Relaxed structures from a DFT study of a free-standing 0.99 nm thick (110) film of CuAl2 (I4/mcm); 9 atomic layers, both faces Al-terminated and cut 1.35 Å above the next Al layer, with 4.9 O atoms/nm² adsorbed in an ordered layer on the top face

They can include metastable forms, forms that only their symmetry keeps from distorting, and reference structures, such as a clean host or a free molecule. Many lattices were held, and may come from another functional.

A film (10 Al, 4 Cu and 1 O atoms), relaxed in PBEsol:
15
Lattice="4.7938 0 0 2.3969 4.2391 0 0 0 23.5" pbc="T T F"
Al 4.798 0.747 7.525
Al 4.797 3.501 7.524
Al 2.399 2.122 8.781
Cu 1.201 0.001 9.679
Cu 3.597 0.002 9.678
Al 4.796 2.121 10.405
Al 2.395 0.774 11.774
Al 2.395 3.467 11.774
Al 4.789 2.122 13.103
Cu 1.193 0.003 13.914
Cu 3.591 0.002 13.912
Al 2.392 2.122 14.449
Al 4.786 0.636 16.062
Al 4.786 3.64 16.07
O 4.773 2.136 16.904

A film (10 Al, 4 Cu and 1 O atoms), relaxed in PBEsol:
15
Lattice="4.7938 0 0 2.3969 4.2391 0 0 0 23.5" pbc="T T F"
Al 4.769 0.774 7.53
Al 4.835 3.522 7.53
Al 2.388 2.144 8.806
Cu 1.193 0.02 9.653
Cu 3.589 0.031 9.721
Al 4.794 2.145 10.41
Al 2.36 0.795 11.796
Al 2.351 3.495 11.794
Al 4.717 2.151 13.103
Cu 1.124 0.037 13.851
Cu 3.52 0.027 14.015
Al 2.325 2.152 14.615
Al 4.789 0.87 16.05
Al 4.63 3.436 16.053
O 1.111 0.031 17.078

A film (10 Al, 4 Cu and 1 O atoms), relaxed in PBEsol:
15
Lattice="4.7938 0 0 2.3969 4.2391 0 0 0 23.5" pbc="T T F"
Al 4.747 0.759 7.496
Al 4.818 3.506 7.496
Al 2.385 2.133 8.758
Cu 1.187 0.013 9.616
Cu 3.584 0.013 9.689
Al 4.782 2.133 10.373
Al 2.389 0.782 11.762
Al 2.381 3.484 11.762
Al 4.782 2.133 13.069
Cu 1.187 0.013 13.819
Cu 3.584 0.013 13.985
Al 2.385 2.133 14.582
Al 4.864 0.85 16.022
Al 4.701 3.416 16.022
O 1.187 0.013 17.05

A film (10 Al, 4 Cu and 1 O atoms), relaxed in r2SCAN:
15
Lattice="4.7938 0 0 2.3969 4.2391 0 0 0 23.5" pbc="T T F"
Al 4.74 0.763 7.522
Al 4.825 3.502 7.522
Al 2.385 2.133 8.784
Cu 1.187 0.013 9.621
Cu 3.584 0.013 9.705
Al 4.782 2.133 10.349
Al 2.392 0.781 11.768
Al 2.379 3.484 11.768
Al 4.782 2.133 13.049
Cu 1.187 0.013 13.819
Cu 3.584 0.013 14.019
Al 2.385 2.133 14.49
Al 4.9 0.868 16.019
Al 4.664 3.397 16.019
O 1.187 0.013 17.05

A film (10 Al, 4 Cu and 1 O atoms), relaxed in PBEsol:
15
Lattice="4.7938 0 0 2.3969 4.2391 0 0 0 23.5" pbc="T T F"
Al 4.697 3.536 7.441
Al 4.74 0.802 7.451
Al 2.344 2.159 8.721
Cu 1.14 0.045 9.62
Cu 3.533 0.027 9.584
Al 4.724 2.155 10.365
Al 2.388 0.779 11.715
Al 2.39 3.464 11.687
Al 4.935 2.101 13.118
Cu 3.651 0.036 13.734
Cu 3.66 4.176 13.872
Al 2.45 2.138 15.072
Al 4.83 0.659 15.894
Al 4.856 3.278 15.881
O 6.544 3.34 16.538

A film (10 Al, 4 Cu and 1 O atoms), relaxed in r2SCAN:
15
Lattice="4.7938 0 0 2.3969 4.2391 0 0 0 23.5" pbc="T T F"
Al 4.643 3.547 7.444
Al 4.684 0.822 7.459
Al 2.308 2.159 8.725
Cu 3.493 0.02 9.574
Cu 1.099 0.054 9.613
Al 4.679 2.157 10.356
Al 2.378 0.765 11.709
Al 2.372 3.455 11.672
Al 4.997 2.095 13.133
Cu 3.681 0.052 13.723
Cu 3.689 4.15 13.866
Al 2.498 2.133 15.143
Al 4.862 0.656 15.877
Al 4.915 3.275 15.86
O 6.582 3.353 16.537
